Relaxed structures from a DFT study of interstitial F in amorphous In-Ga-Zn oxide (In:Ga:Zn = 1:1:2)

They can include metastable forms and reference structures, such as a clean host or a free molecule. Learned potentials proposed many of the starting structures, and made any amorphous part.

A periodic cell (FGa18In18O90Zn36, charge -1), relaxed in r2SCAN:
163
Lattice="12.8336 0 0 0 12.8336 0 0 0 12.8336" pbc="T T T"
Zn 5.723 12.298 0.039
O 2.228 12.572 -0.001
O 3.03 7.155 0.081
Zn 4.871 7.858 0.1
O 7.84 9.316 0.111
O 11.441 5.33 0.165
O 8.1 5.894 0.193
Zn 11.825 1.634 0.532
O 7.636 12.706 0.703
Ga 8.31 1.64 1.129
O 3.627 2.089 1.09
Zn 8.118 7.598 1.061
O 0.616 7.098 1.2
O 10.125 7.821 1.242
O 12.482 12.675 1.152
O 1.632 10.006 1.323
Zn 3.079 11.197 1.302
Ga 2.134 1.05 1.362
O 10.137 1.387 1.407
O 0.791 2.356 1.387
O 9.946 10.657 1.406
Zn 7.943 10.83 1.43
O 5.524 4.602 1.483
Ga 2.195 6.185 1.477
O 4.887 11.495 1.568
O 5.413 7.765 1.908
In 11.592 6.481 1.961
Zn 4.101 3.515 2.261
In 10.774 12.391 2.278
Zn 10.38 9.18 2.622
O 2.513 4.758 2.668
O 7.872 2.187 2.823
Zn 0.708 3.6 2.842
In 6.265 5.968 2.825
Zn 1.079 8.795 2.828
O 2.47 0.015 2.883
O 7.939 7.134 2.92
O 2.581 7.46 3.022
O 7.09 10.538 3.14
O 12.026 8.399 3.233
O 12.136 4.983 3.271
Ga 4.309 8.126 3.305
Ga 5.358 11.098 3.302
Zn 0.969 11.919 3.605
O 9.209 12.408 3.669
Zn 6.518 2.884 3.941
O 12.083 12.616 3.91
O 4.62 2.742 4.032
O 4.168 9.817 3.962
Zn 3.7 0.87 4.198
O 9.367 9.376 4.291
O 4.825 6.62 4.354
O 1.078 10.145 4.354
Ga 8.412 10.938 4.385
In 9.073 1.51 4.454
O 6.997 4.81 4.487
In 2.877 5.773 4.54
Ga 8.42 7.805 4.544
O 5.222 12.47 4.511
O 0.694 3.31 4.762
Zn 11.997 9.487 4.852
O 9.739 6.539 4.973
Ga 12.544 4.837 5.097
Ga 8.762 5.006 5.244
O 1.028 6.177 5.335
O 9.311 3.323 5.391
Zn 2.723 9.981 5.375
O 7.171 1.549 5.547
O 7.03 7.828 5.717
Ga 11.641 12.574 5.704
O 3.005 1.447 5.89
Ga 6.382 12.772 5.934
O 11.137 10.832 5.984
O 7.65 11.387 6
O 10.248 0.856 6.076
Zn 1.201 2.111 6.163
In 4.354 2.897 6.287
O 3.728 4.958 6.263
In 6.052 5.88 6.293
O 2.724 8.212 6.373
O 12.12 8.233 6.382
O 0.343 0.361 6.543
Zn 10.75 6.784 6.646
Ga 0.978 7.522 6.59
O 11.625 4.989 6.668
O 2.817 11.433 6.672
Zn 7.855 2.908 6.863
O 8.094 5.365 6.949
Zn 7.033 9.283 6.995
O 6.08 3.723 7.1
O 5.15 9.733 7.307
Zn 9.099 11.44 7.471
O 5.455 12.788 7.512
Zn 11.731 9.9 7.555
Ga 1.365 12.124 7.648
Ga 4.107 8.241 7.675
O 8.774 9.549 7.717
Ga 4.315 11.353 7.675
O 1.35 3.366 7.765
Zn 10.428 1.51 7.892
Zn 2.792 4.69 7.968
O 5.311 6.891 7.999
Zn 12.464 4.107 8.205
O 0.62 10.567 8.167
O 0.754 6.909 8.29
O 8.978 2.821 8.441
O 3.9 2.996 8.443
O 10.511 12.35 8.415
O 10.053 6.762 8.494
In 8.928 4.99 8.821
F 7.775 12.159 8.854
O 11.776 2.334 9.002
Zn 2.265 2.262 9.132
O 1.694 0.347 9.184
In 5.676 3.561 9.269
O 3.221 8.483 9.283
O 11.449 9.151 9.321
In 9.264 8.698 9.506
O 4.116 11.532 9.512
Ga 2.007 7.159 9.588
O 2.942 5.592 9.667
In 11.808 7.077 9.694
In 5.932 12.738 9.73
O 6.666 1.834 9.807
O 7.053 5.031 9.847
Zn 6.162 6.827 9.848
O 12.335 5.048 10.027
Zn 0.202 10.24 10.01
Zn 12.819 1.044 10.06
O 7.231 8.461 10.094
Ga 10.527 12.061 10.197
In 8.52 2.338 10.579
Zn 11.358 3.465 10.65
Zn 3.603 9.946 10.55
O 9.593 4.22 10.739
O 12.303 12.081 10.757
Zn 2.877 0.043 10.867
O 0.785 7.288 10.98
O 9.578 10.627 10.97
O 9.599 0.619 11.07
O 2.456 2.113 11.068
O 10.14 7.533 11.136
O 1.776 10.19 11.228
O 6.715 11.422 11.271
O 4.961 3.78 11.385
O 4.751 0.418 11.514
Ga 6.701 9.573 11.453
In 3.602 5.4 11.617
O 12.44 2.256 11.675
O 5.431 6.442 11.661
Zn 8.431 12.111 11.809
Zn 0.166 5.572 11.935
O 4.914 9.437 11.865
Zn 4.217 2.166 12.081
Zn 9.775 5.747 12.111
Zn 1.308 2.997 12.333
In 6.633 4.628 12.436
O 12.273 9.595 12.36
In 10.258 9.236 12.472
O 7.74 2.716 12.562
In 1.3 8.547 12.594
In 0.432 11.408 12.624
O 1.862 4.822 12.678

A periodic cell (FGa18In18O90Zn36, charge -1), relaxed in HSE06:
163
Lattice="12.8336 0 0 0 12.8336 0 0 0 12.8336" pbc="T T T"
O 2.214 12.581 0.006
O 3.018 7.153 0.066
Zn 4.86 7.848 0.092
O 7.846 9.313 0.115
Zn 5.731 12.303 0.05
O 11.443 5.342 0.166
O 8.094 5.887 0.166
Zn 11.833 1.627 0.527
O 7.642 12.705 0.705
Ga 8.314 1.639 1.134
O 3.622 2.103 1.087
Zn 8.136 7.579 1.053
O 12.465 12.664 1.139
O 0.618 7.098 1.181
O 10.136 7.823 1.24
O 1.633 10.004 1.307
Zn 3.069 11.214 1.296
Ga 2.139 1.059 1.366
O 10.137 1.379 1.394
O 0.795 2.353 1.382
O 9.954 10.658 1.415
Zn 7.952 10.824 1.436
O 5.555 4.597 1.521
Ga 2.199 6.198 1.47
O 4.88 11.495 1.575
In 11.605 6.491 1.947
O 5.394 7.754 1.905
Zn 4.106 3.519 2.266
In 10.768 12.397 2.272
Zn 10.376 9.175 2.628
O 2.519 4.775 2.663
O 7.883 2.171 2.829
Zn 0.699 3.609 2.831
In 6.253 5.987 2.846
Zn 1.082 8.812 2.82
O 2.469 0.034 2.886
O 7.924 7.141 2.918
O 2.577 7.466 3.013
O 7.089 10.557 3.144
O 12.032 8.411 3.224
O 12.142 5.007 3.263
Ga 4.3 8.131 3.299
Ga 5.357 11.101 3.303
Zn 0.97 11.933 3.612
O 9.221 12.409 3.677
Zn 6.537 2.896 3.943
O 12.074 12.597 3.899
O 4.637 2.746 4.032
O 4.176 9.815 3.962
Zn 3.718 0.879 4.203
O 9.347 9.375 4.285
O 1.098 10.154 4.349
O 4.812 6.633 4.35
Ga 8.413 10.944 4.385
In 9.065 1.497 4.468
O 6.991 4.829 4.494
In 2.883 5.783 4.53
Ga 8.415 7.803 4.54
O 5.224 12.464 4.519
O 0.668 3.298 4.745
Zn 12.031 9.485 4.855
O 9.724 6.539 4.979
Ga 12.553 4.837 5.084
Ga 8.756 5.007 5.24
O 1.046 6.164 5.336
O 9.288 3.322 5.366
Zn 2.732 9.981 5.385
O 7.174 1.538 5.554
O 7.035 7.806 5.722
Ga 11.641 12.57 5.694
O 3.019 1.473 5.888
Ga 6.381 12.768 5.942
O 11.157 10.828 5.981
O 7.657 11.396 5.997
O 10.273 0.875 6.064
Zn 1.205 2.113 6.152
O 3.721 4.965 6.249
In 4.351 2.925 6.277
In 6.069 5.876 6.311
O 2.717 8.212 6.386
O 12.133 8.223 6.377
O 0.356 0.347 6.519
Zn 10.753 6.774 6.647
Ga 0.982 7.503 6.591
O 11.638 4.989 6.652
O 2.819 11.427 6.696
Zn 7.853 2.918 6.855
O 8.099 5.344 6.95
Zn 7.022 9.251 7.008
O 6.072 3.727 7.092
O 5.142 9.726 7.321
Zn 9.072 11.425 7.495
O 5.463 12.77 7.522
Zn 11.75 9.891 7.55
Ga 1.362 12.127 7.649
Ga 4.1 8.236 7.679
O 8.753 9.538 7.744
Ga 4.318 11.348 7.69
O 1.359 3.366 7.76
Zn 10.415 1.506 7.896
Zn 2.796 4.693 7.966
O 5.313 6.896 7.993
Zn 12.474 4.109 8.199
O 0.611 10.584 8.186
O 0.75 6.907 8.291
O 8.961 2.817 8.447
O 3.914 3.02 8.44
O 10.485 12.349 8.423
O 10.049 6.742 8.503
In 8.922 4.978 8.822
F 7.755 12.149 8.876
O 11.776 2.337 8.991
Zn 2.289 2.254 9.113
O 1.687 0.357 9.178
In 5.686 3.552 9.268
O 3.213 8.476 9.282
O 11.441 9.136 9.313
In 9.269 8.684 9.513
O 4.119 11.535 9.523
Ga 1.994 7.162 9.59
O 2.935 5.604 9.669
In 11.8 7.075 9.694
In 5.925 12.734 9.747
O 6.657 1.829 9.82
O 7.047 5.026 9.813
Zn 6.173 6.822 9.862
O 12.328 5.06 10.025
Zn 0.185 10.244 10.022
Zn 12.813 1.047 10.06
O 7.247 8.452 10.111
Ga 10.518 12.067 10.202
Zn 3.602 9.937 10.55
In 8.504 2.34 10.586
Zn 11.361 3.466 10.631
O 9.585 4.204 10.73
O 12.291 12.086 10.763
Zn 2.875 0.053 10.873
O 0.773 7.303 10.974
O 9.587 10.63 10.984
O 9.579 0.625 11.056
O 2.463 2.111 11.059
O 10.147 7.542 11.137
O 1.773 10.191 11.236
O 6.713 11.419 11.279
O 4.97 3.785 11.393
O 4.753 0.416 11.522
Ga 6.713 9.573 11.458
In 3.601 5.396 11.603
O 12.439 2.265 11.671
O 5.425 6.419 11.67
Zn 8.43 12.107 11.811
Zn 0.17 5.585 11.936
O 4.927 9.419 11.85
Zn 4.216 2.168 12.077
Zn 9.777 5.735 12.103
Zn 1.312 2.994 12.325
O 12.272 9.605 12.354
In 6.621 4.617 12.475
In 10.265 9.238 12.475
O 7.737 2.717 12.571
In 1.291 8.552 12.588
In 0.429 11.408 12.625
O 1.869 4.822 12.659
